Au4ZnGe2 (P4/mmm)

Au4ZnGe2 was built from Rh4ZnGe2 (P4/mmm; itself a constructed crystal) by replacing Rh by Au.

How was it computed?
The geometry is from r2SCAN (our DFT code, 500 eV cutoff) under symmetry constraints. Values from PBEsol (our DFT code) and the machine-learned potential PET-OMat-S follow a separate relaxation.

Computing times, on virtual CPUs of a shared AMD EPYC server
Method | k-points | One run
r2SCAN (our DFT code) | 9×9×7 | 49 s on 1 CPU
r2SCAN (GPAW) | 9×9×7 | not given
PBEsol (our DFT code) | 9×9×7 | 30 s on 1 CPU
r2SCAN+SOC (our DFT code) | 9×9×7 | 56 s on 2 CPUs
HSE06 (our DFT code) | 7×7×6 | 33 s on 6 CPUs
HSE03+SOC (our DFT code) | 7×7×6 | 90 s on 16 CPUs
PET-OMat-S | n/a | under 1 s on 1 CPU
One run is the wall time to compute the 7-atom cell from scratch, at fixed geometry with those k-points, plus any analysis of its bands, orbitals and charges, which differs between methods.

A machine-learned potential finds that this structure, once disturbed, distorts and gains at least 16 meV per atom. The density of states is a broadened average over interpolated bands, and can be 20% or more from the value at the Fermi level itself.

Where are the atoms?
data_Au4ZnGe2
_symmetry_space_group_name_H-M 'P4/mmm'
_symmetry_Int_Tables_number 123
_cell_length_a 4.464
_cell_length_b 4.464
_cell_length_c 6.376
_cell_angle_alpha 90
_cell_angle_beta 90
_cell_angle_gamma 90
loop_
_atom_site_label
_atom_site_fract_x
_atom_site_fract_y
_atom_site_fract_z
Zn1 0 0 0
Ge1 0 0 0.5
Ge2 0.5 0.5 0
Au1 0 0.5 0.2639

What does the calculation predict?
Property | Method and value
Formation energy (eV/atom) | r2SCAN gives 0.077, PBEsol gives 0.001, PET-OMat-S gives 0.012
Volume per atom (Å³) | r2SCAN gives 18.15, PBEsol gives 17.73, PET-OMat-S gives 18.80
Bulk modulus (GPa) | PBEsol gives 113, PET-OMat-S gives 87
Density of states at E_F (states/eV per atom) | r2SCAN gives 0.24, PBEsol gives 0.24
Highest phonon at Γ (cm⁻¹) | PBEsol gives 167, PET-OMat-S gives 151

It has no band gap in r2SCAN. It has none in HSE06 or HSE03+SOC either.

What is known of its stability?
At 0 K, PBEsol finds no imaginary vibration at the zone centre, though PET-OMat-S finds a vibration that is very soft or unstable. In r2SCAN it is unstable against its elements.